Relaxed point defects in CuIn2AsTe2 (I-4m2)

Each is one defect in a periodic cell, named by the atoms that it adds and removes. Nearby atoms may have rearranged, and its site needn't be the most stable one. Unless it was free, the lattice is the bulk crystal's, which may come from another functional.

In in place of one Te atom (As9Cu9In19Te17, charge -2, atomic moments summing to 0.5 μB), relaxed in r2SCAN+rVV10:
54
Lattice="13.0676 0 0 0 13.0676 0 6.5338 6.5338 9.2536" pbc="T T T"
Cu 0.023 0.023 0.024
Cu 0.039 4.369 0.02
Cu 0.086 8.708 0
Cu 4.386 0.106 0.057
Cu 8.714 0.125 0.076
Cu 4.422 4.401 0.098
Cu 8.704 4.429 0.089
In 6.607 8.503 0.669
Te 2.219 4.34 1.415
Te 10.939 4.347 1.4
Te 2.24 8.697 1.42
Te 11.019 8.711 1.42
Te 6.549 13.025 1.41
Te 10.932 13.042 1.409
Te 2.208 13.05 1.415
Te 6.569 4.31 1.494
In 6.583 10.392 2.719
In 6.378 6.841 2.902
In 10.812 6.517 3.194
In 15.26 6.508 3.214
In 10.876 10.872 3.231
In 15.332 10.867 3.223
In 6.502 15.163 3.163
In 10.849 15.225 3.176
In 15.277 15.224 3.199
As 4.552 10.808 4.506
As 8.611 10.81 4.54
As 4.384 6.473 4.649
As 8.577 6.541 4.562
As 13.038 6.555 4.658
As 13.107 10.912 4.681
As 4.357 15.152 4.721
As 8.687 15.189 4.682
As 13.059 15.251 4.666
In 8.626 4.377 6.053
In 4.319 8.693 6.071
In 8.697 8.684 6.097
In 8.67 12.926 6.1
In 17.322 12.858 6.136
In 4.337 17.376 6.127
In 13.043 4.367 6.155
In 13.049 8.724 6.186
In 13.059 13.082 6.2
Te 6.508 8.737 7.896
Te 10.849 8.811 7.924
Te 15.254 8.826 7.92
Te 6.503 13.083 7.898
Te 10.835 13.099 7.921
Te 6.523 17.444 7.92
Te 10.804 17.595 7.852
Te 15.253 17.586 7.9
Te 15.219 13.192 8.008
Cu 10.714 15.363 9.036
Cu 15.534 15.429 9.17

In in place of one As atom (As8Cu9In19Te18, charge -2), loosely relaxed in r2SCAN+rVV10:
54
Lattice="13.0676 0 0 0 13.0676 0 6.5338 6.5338 9.2536" pbc="T T T"
Cu 0.046 0.026 0.004
Cu 4.418 4.377 0.002
Cu 0.047 8.757 -0.001
Cu 8.764 8.762 0.024
Te 2.255 4.35 1.305
Te 10.928 4.357 1.289
Te 2.264 13.023 1.31
Te 10.911 13.013 1.308
Te 6.584 4.32 1.37
Te 2.228 8.693 1.383
Te 6.578 8.691 1.369
Te 10.954 8.696 1.382
Te 6.583 13.061 1.369
In 6.516 6.497 3.141
In 10.917 6.478 3.117
In 15.195 6.476 3.12
In 6.511 10.872 3.143
In 10.906 10.886 3.138
In 15.194 10.892 3.13
In 10.862 15.22 3.064
In 15.205 15.218 3.081
In 6.499 15.219 3.175
As 4.328 6.499 4.625
As 8.722 6.504 4.612
As 4.329 10.894 4.637
As 8.71 10.887 4.628
As 4.337 15.227 4.593
As 8.684 15.229 4.576
In 13.028 15.2 4.615
As 13.056 6.503 4.657
As 13.054 10.851 4.67
In 4.324 8.687 6.109
In 8.696 8.685 6.109
In 13.044 8.667 6.073
In 8.712 13.086 6.114
In 17.37 13.088 6.135
In 8.715 17.369 6.115
In 17.371 17.364 6.131
In 13.041 13.035 6.169
In 13.038 17.366 6.168
Te 6.517 8.756 7.885
Te 10.887 8.763 7.878
Te 15.211 8.76 7.88
Te 6.522 13.129 7.87
Te 10.842 13.09 7.936
Te 6.522 17.471 7.867
Te 10.845 17.503 7.935
Te 15.241 17.491 7.944
Te 15.239 13.11 7.951
Cu 10.959 6.599 9.245
Cu 15.263 6.591 9.242
Cu 6.59 10.941 9.231
Cu 15.267 10.918 9.246
Cu 10.918 15.288 9.247

In in place of one As atom (As8Cu9In19Te18, charge -1, atomic moments summing to 0.7 μB), loosely relaxed in r2SCAN+rVV10:
54
Lattice="13.0676 0 0 0 13.0676 0 6.5338 6.5338 9.2536" pbc="T T T"
Cu 4.417 4.38 0.016
Cu 8.77 8.747 0.016
Cu 0.052 8.762 -0.001
Cu 4.389 8.766 0.011
Te 2.245 4.35 1.304
Te 10.942 4.334 1.337
Te 2.266 13.023 1.296
Te 10.927 13.01 1.295
Te 6.598 4.335 1.365
Te 2.226 8.69 1.382
Te 6.586 8.692 1.368
Te 10.954 8.68 1.368
Te 6.593 13.065 1.364
In 6.515 6.506 3.145
In 10.909 6.494 3.139
In 15.2 6.478 3.121
In 6.517 10.873 3.135
In 10.889 10.869 3.121
In 15.213 10.895 3.114
In 10.803 15.147 3.093
In 15.226 15.203 3.065
In 6.503 15.22 3.154
As 4.329 6.497 4.623
As 8.717 6.511 4.622
As 13.055 10.836 4.633
As 4.336 10.886 4.625
As 8.71 10.886 4.626
As 4.349 15.23 4.588
As 8.665 15.231 4.614
In 13.052 15.225 4.623
As 13.061 6.518 4.66
In 4.334 8.683 6.101
In 8.697 8.69 6.114
In 13.045 8.673 6.093
In 4.32 13.077 6.109
In 8.692 13.067 6.127
In 8.717 17.389 6.131
In 17.374 17.366 6.128
In 12.969 12.976 6.151
In 13.025 17.395 6.186
Te 6.517 8.764 7.882
Te 10.89 8.774 7.884
Te 15.23 8.772 7.882
Te 6.506 13.13 7.883
Te 15.225 13.12 7.909
Te 6.517 17.468 7.869
Te 15.243 17.485 7.945
Te 10.833 13.105 7.951
Te 10.845 17.51 7.951
Cu 6.589 6.566 9.237
Cu 10.968 6.612 9.248
Cu 15.267 6.593 9.232
Cu 6.572 10.947 9.235
Cu 15.293 10.937 9.249

In in place of one Cu atom (As9Cu8In19Te18, charge +2), loosely relaxed in r2SCAN+rVV10:
54
Lattice="13.0676 0 0 0 13.0676 0 6.5338 6.5338 9.2536" pbc="T T T"
Cu 13.113 4.444 0.083
Cu 0.046 8.677 0.056
Te 6.584 4.327 1.34
Te 2.243 8.688 1.344
Te 6.584 8.687 1.341
Te 10.927 8.687 1.34
Te 2.249 4.341 1.358
Te 10.921 4.337 1.352
Te 6.561 13.039 1.352
Te 2.38 13.05 1.441
Te 10.73 13.051 1.482
In 6.522 6.5 3.091
In 10.902 6.512 3.115
In 15.232 6.514 3.122
In 6.509 10.839 3.111
In 6.52 15.227 3.102
In 10.873 10.764 3.193
In 15.219 10.781 3.178
In 10.891 15.311 3.196
In 15.222 15.297 3.181
As 4.359 6.524 4.598
As 8.708 6.53 4.582
As 13.068 6.537 4.62
As 4.347 10.884 4.622
As 8.679 10.893 4.629
As 13.054 10.895 4.648
As 4.358 15.213 4.614
As 8.686 15.219 4.622
As 13.062 15.241 4.664
In 17.295 4.34 6.048
In 8.78 4.357 6.046
In 13.043 4.371 6.126
In 8.761 8.691 6.064
In 13.043 8.697 6.123
In 17.313 8.69 6.067
In 17.371 13.044 6.133
In 8.69 13.053 6.143
In 13.032 13.056 6.158
Te 6.514 8.919 7.802
Te 6.515 17.27 7.756
Te 10.872 8.788 7.89
Te 15.218 8.78 7.899
Te 6.501 13.095 7.892
Te 10.857 13.122 7.908
Te 15.221 13.116 7.905
Te 10.871 17.461 7.894
Te 15.219 17.457 7.901
In 6.538 6.543 9.247
Cu 10.974 6.585 9.166
Cu 15.203 6.578 9.177
Cu 10.94 15.283 9.25
Cu 15.278 15.277 9.249
Cu 10.938 10.943 9.251
Cu 15.276 10.939 9.25

In in place of one Cu atom (As9Cu8In19Te18, charge +1, atomic moments summing to 0.6 μB), relaxed in r2SCAN+rVV10:
54
Lattice="13.0676 0 0 0 13.0676 0 6.5338 6.5338 9.2536" pbc="T T T"
Cu 0.051 4.453 0.059
Cu 13.113 8.665 0.093
Te 6.588 4.332 1.343
Te 10.933 4.342 1.345
Te 6.583 8.695 1.343
Te 6.574 13.051 1.35
Te 2.244 4.335 1.351
Te 2.249 8.69 1.359
Te 10.918 8.684 1.356
Te 2.442 13.015 1.507
Te 10.683 13.025 1.488
In 6.519 6.507 3.1
In 10.882 6.506 3.127
In 15.226 6.507 3.12
In 6.51 10.859 3.114
In 6.519 15.227 3.114
In 10.869 10.783 3.195
In 15.235 10.794 3.196
In 10.882 15.286 3.168
In 15.234 15.272 3.168
As 4.347 6.519 4.599
As 8.697 6.529 4.605
As 13.06 6.528 4.621
As 4.356 10.889 4.621
As 8.682 10.89 4.627
As 13.052 10.882 4.647
As 4.354 15.217 4.617
As 8.694 15.23 4.622
As 13.06 15.231 4.639
In 17.314 4.335 6.05
In 17.326 8.702 6.049
In 8.751 4.35 6.075
In 13.035 4.35 6.115
In 8.737 8.704 6.076
In 13.038 8.692 6.126
In 17.391 13.043 6.129
In 8.69 13.056 6.131
In 13.038 13.053 6.146
Te 6.48 8.981 7.735
Te 6.49 17.218 7.754
Te 10.867 8.782 7.895
Te 15.222 8.784 7.885
Te 6.515 13.112 7.895
Te 10.862 13.125 7.902
Te 15.227 13.117 7.9
Te 10.874 17.47 7.9
Te 15.213 17.455 7.887
In 6.57 6.574 9.247
Cu 10.983 6.589 9.184
Cu 15.193 6.581 9.152
Cu 15.284 10.939 9.249
Cu 10.938 15.288 9.249
Cu 15.278 15.28 9.247
Cu 10.939 10.943 9.25

Te in place of one As atom (As24Cu25In50Te51, charge +1), relaxed in r2SCAN+rVV10:
150
Lattice="-10.8897 -10.8897 -9.2536 -10.8897 10.8897 -9.2536 10.8897 -10.8897 -9.2536" pbc="T T T"
In -8.504 -8.712 -24.754
In -8.695 -13.076 -24.627
As -6.532 -13.079 -23.131
Te -10.895 -8.717 -23.134
As -6.483 -8.715 -23.104
In -6.525 -10.918 -21.637
In -15.251 -6.514 -21.64
In -6.521 -6.515 -21.638
In -10.887 -6.327 -21.512
Te -4.361 -15.246 -19.869
Te -4.354 -10.893 -19.865
Te -4.352 -6.538 -19.864
Te -17.41 -2.187 -19.872
Te -13.062 -2.175 -19.867
Te -8.714 -2.175 -19.867
Te -4.36 -2.186 -19.87
Te -8.684 -10.881 -19.84
Te -13.097 -6.523 -19.842
Te -8.68 -6.523 -19.842
Cu -4.358 -13.069 -18.507
Cu -0.003 -13.071 -18.506
Cu -13.067 -8.69 -18.481
Cu -8.716 -8.695 -18.488
Cu -4.36 -8.713 -18.508
Cu -0.003 -8.715 -18.506
Cu -4.357 -4.358 -18.507
Cu -0.003 -4.358 -18.505
Cu -13.076 -4.335 -18.492
Cu -8.708 -4.335 -18.492
Cu -4.359 -0.007 -18.511
Te -2.17 -17.397 -17.173
Te -2.185 -8.712 -17.153
Te -19.594 -0.031 -17.171
Te -10.892 0.001 -17.151
Te -2.17 -0.031 -17.175
Te -6.535 -13.074 -17.145
Te -2.182 -13.068 -17.149
Te -10.892 -8.708 -17.135
Te -6.535 -8.71 -17.143
Te -2.182 -4.36 -17.147
Te -15.258 -4.346 -17.141
Te -10.893 -4.347 -17.145
Te -6.531 -4.347 -17.14
Te -15.244 0.003 -17.145
Te -6.535 0.003 -17.148
In -2.4 2.177 -15.505
In -2.205 -15.239 -15.376
In 2.197 -15.235 -15.375
In -6.538 -10.894 -15.376
In -2.185 -10.886 -15.377
In 2.177 -10.885 -15.377
In -15.25 -6.527 -15.372
In -10.894 -6.523 -15.37
In -6.538 -6.528 -15.374
In -2.186 -6.539 -15.376
In 2.176 -6.538 -15.377
In -15.243 -2.168 -15.373
In -10.896 -2.168 -15.375
In -6.549 -2.168 -15.375
In -2.209 -2.186 -15.377
In -15.208 2.179 -15.378
In -10.895 2.179 -15.383
In -6.583 2.178 -15.38
As -4.368 -15.242 -13.883
As -0.003 -15.195 -13.908
As 4.36 -15.242 -13.879
As -8.714 -10.894 -13.881
As -4.358 -10.891 -13.882
As -0.003 -10.877 -13.888
As 4.352 -10.892 -13.879
As -0.004 -6.557 -13.887
As -13.072 -6.536 -13.878
As -8.713 -6.535 -13.879
As -4.359 -6.54 -13.881
As 4.351 -6.541 -13.879
As -13.07 -2.18 -13.877
As -8.719 -2.18 -13.878
As -4.368 -2.188 -13.879
As -0.007 -2.241 -13.908
As -13.054 2.175 -13.871
As -8.734 2.175 -13.872
As -4.418 2.174 -13.853
In -8.701 -13.072 -12.387
In -4.343 -13.064 -12.386
In 4.353 -13.064 -12.381
In 0.004 -13.031 -12.381
In -8.698 -8.715 -12.389
In -4.344 -8.716 -12.384
In 0.003 -8.718 -12.376
In 4.353 -8.717 -12.381
In -13.069 -4.36 -12.383
In -8.701 -4.359 -12.384
In -4.344 -4.37 -12.384
In 0.002 -4.404 -12.381
In 4.352 -4.37 -12.381
In -13.06 -0.006 -12.382
In -8.712 -0.007 -12.382
In -4.361 -0.027 -12.384
In -13.06 4.355 -12.382
In -8.713 4.355 -12.383
In -0.001 -0.223 -12.256
Te -10.883 -8.715 -10.624
Te -6.523 -8.713 -10.614
Te -2.175 -8.712 -10.609
Te 2.178 -8.713 -10.608
Te 6.531 -8.716 -10.61
Te -10.886 -4.357 -10.617
Te -6.522 -4.352 -10.618
Te -2.174 -4.355 -10.612
Te 2.174 -4.355 -10.611
Te -10.887 -0.006 -10.607
Te -6.533 -0.001 -10.613
Te -2.208 0.014 -10.584
Te -10.888 4.352 -10.605
Te -6.533 4.352 -10.612
Te -10.885 8.702 -10.617
Cu -10.874 -10.89 -9.274
Cu -6.516 -10.895 -9.266
Cu -2.178 -10.887 -9.253
Cu 2.177 -10.887 -9.252
Cu -10.875 -6.539 -9.273
Cu -6.516 -6.528 -9.265
Cu -2.178 -6.532 -9.253
Cu 2.177 -6.533 -9.253
Cu 6.531 -6.532 -9.257
Cu -6.537 -2.175 -9.252
Cu -6.536 2.178 -9.255
Cu -6.539 6.531 -9.253
Cu -2.186 -2.177 -9.25
Cu 2.178 -2.179 -9.249
Te -8.704 -6.506 -7.916
Te -4.355 -6.539 -7.892
Te -0.002 -6.536 -7.897
Te 4.355 -6.54 -7.895
Te -8.717 -2.176 -7.896
Te -4.365 -2.186 -7.89
Te -0.006 -2.183 -7.896
Te -8.714 2.177 -7.9
Te -4.365 2.179 -7.887
Te -8.718 6.532 -7.894
In -4.352 -4.363 -6.123
In -0.006 -4.361 -6.125
In 4.341 -4.362 -6.126
In -4.36 -0.005 -6.12
In -0.005 -0.007 -6.119
As -2.18 -4.36 -4.626
As 2.172 -4.36 -4.628
As -2.182 -0.004 -4.625
In -2.179 -2.182 -3.131
In -2.182 2.174 -3.132

As in place of one Te atom (As26Cu25In50Te49, charge -1), relaxed in r2SCAN+rVV10:
150
Lattice="-10.8897 -10.8897 -9.2536 -10.8897 10.8897 -9.2536 10.8897 -10.8897 -9.2536" pbc="T T T"
In -8.712 -13.064 -24.621
In -13.065 -8.711 -24.621
In -8.714 -8.71 -24.619
As -6.532 -13.065 -23.128
As -10.889 -8.714 -23.118
As -6.536 -8.711 -23.122
In -6.525 -15.251 -21.639
In -10.886 -10.889 -21.606
In -6.552 -10.892 -21.621
In -15.222 -6.531 -21.627
In -10.884 -6.537 -21.613
In -6.55 -6.531 -21.624
Te -4.339 -15.246 -19.88
Te -4.357 -10.888 -19.867
Te -4.356 -6.532 -19.867
Te -17.431 -2.175 -19.881
Te -13.066 -2.178 -19.867
Te -8.703 -2.179 -19.867
Te -4.339 -2.173 -19.879
Te -8.714 -10.858 -19.834
Te -13.06 -6.552 -19.842
Te -8.714 -6.556 -19.839
Cu -4.345 -17.421 -18.513
Cu -8.716 -13.055 -18.506
Cu -4.355 -13.069 -18.509
Cu -4.367 -8.707 -18.502
Cu -13.06 -4.357 -18.507
Cu -8.717 -4.359 -18.507
Cu -17.424 -4.35 -18.508
Cu -4.354 -4.349 -18.509
Cu -12.946 -8.691 -18.382
Cu -8.832 -8.701 -18.387
As -10.888 -8.706 -17.244
Te -6.554 -8.708 -17.153
Te -2.17 -17.425 -17.147
Te -6.532 -13.058 -17.146
Te -2.176 -13.068 -17.147
Te -2.181 -8.71 -17.148
Te -15.246 -4.359 -17.146
Te -10.889 -4.38 -17.137
Te -6.532 -4.361 -17.147
Te -2.176 -4.353 -17.145
Te -19.599 0.002 -17.145
Te -15.245 0 -17.147
Te -10.887 -0.006 -17.143
Te -6.528 -0.001 -17.148
Te -2.172 0.002 -17.147
In -10.886 -10.669 -15.562
In -10.886 -6.743 -15.561
In -6.537 -15.236 -15.378
In -2.177 -15.245 -15.372
In 2.178 -15.244 -15.37
In -6.556 -10.873 -15.368
In -2.18 -10.887 -15.375
In 2.186 -10.887 -15.375
In -15.217 -6.541 -15.367
In -6.556 -6.542 -15.366
In -2.181 -6.531 -15.374
In 2.184 -6.532 -15.374
In -15.243 -2.182 -15.375
In -10.89 -2.204 -15.384
In -6.536 -2.183 -15.377
In -2.177 -2.174 -15.369
In -15.251 2.181 -15.372
In -10.891 2.181 -15.379
In -6.529 2.179 -15.376
As 0.001 -15.252 -13.871
As -4.356 -15.245 -13.879
As 4.358 -15.244 -13.876
As -8.762 -10.876 -13.93
As -4.36 -10.885 -13.887
As 0.003 -10.891 -13.882
As 4.367 -10.885 -13.887
As -13.01 -6.544 -13.93
As -8.762 -6.544 -13.928
As -4.36 -6.532 -13.884
As 0.002 -6.529 -13.881
As 4.367 -6.534 -13.887
As -13.064 -2.185 -13.88
As -8.713 -2.183 -13.881
As -4.356 -2.174 -13.876
As 0.001 -2.168 -13.868
As -13.068 2.178 -13.878
As -8.711 2.179 -13.881
As -4.354 2.179 -13.873
In -4.352 -13.062 -12.389
In 0.007 -13.07 -12.382
In 4.364 -13.06 -12.386
In -8.717 -13.034 -12.415
In -13.059 -8.712 -12.424
In -8.698 -8.712 -12.422
In -4.35 -8.71 -12.387
In 0.009 -8.711 -12.387
In 4.37 -8.71 -12.388
In -13.05 -4.389 -12.413
In -8.714 -4.387 -12.414
In -4.35 -4.357 -12.385
In 0.006 -4.352 -12.38
In -13.068 -0.007 -12.386
In -8.704 -0.005 -12.387
In -4.328 0 -12.369
In -13.068 4.363 -12.387
In -8.706 4.362 -12.388
Te -10.881 -8.711 -10.636
Te -6.534 -8.71 -10.621
Te -2.171 -8.706 -10.615
Te 2.187 -8.709 -10.616
Te 6.552 -8.709 -10.624
Te -10.883 -4.355 -10.623
Te -6.54 -4.355 -10.626
Te -2.175 -4.343 -10.612
Te 2.186 -4.348 -10.613
Te -10.887 0.002 -10.616
Te -6.527 0.002 -10.615
Te -2.171 0.039 -10.578
Te -10.888 4.357 -10.615
Te -6.528 4.358 -10.615
Te -10.884 8.714 -10.622
Cu -10.883 -10.883 -9.261
Cu -6.532 -10.889 -9.258
Cu -2.174 -10.886 -9.254
Cu 2.182 -10.888 -9.254
Cu 6.543 -10.886 -9.259
Cu -10.882 -6.537 -9.263
Cu -6.531 -6.53 -9.258
Cu -2.174 -6.523 -9.254
Cu 2.182 -6.529 -9.255
Cu -10.888 -2.179 -9.256
Cu -6.532 -2.178 -9.255
Cu -10.889 2.18 -9.253
Cu -10.889 6.539 -9.256
Cu -2.171 -2.157 -9.249
Cu -6.522 2.181 -9.25
Te -8.709 -6.534 -7.893
Te -4.354 -6.529 -7.892
Te 0.004 -6.523 -7.889
Te 4.363 -6.531 -7.895
Te -8.712 -2.178 -7.894
Te -4.356 -2.168 -7.891
Te 0.002 -2.146 -7.882
Te -8.708 2.179 -7.895
Te -4.335 2.182 -7.899
Te -8.714 6.537 -7.892
In -4.353 -4.343 -6.121
In 0 -4.323 -6.131
In -4.327 0.017 -6.113
As -2.119 0.011 -4.677
As -2.174 -4.347 -4.627
As 2.176 -4.348 -4.628
In -2.161 -2.145 -3.16
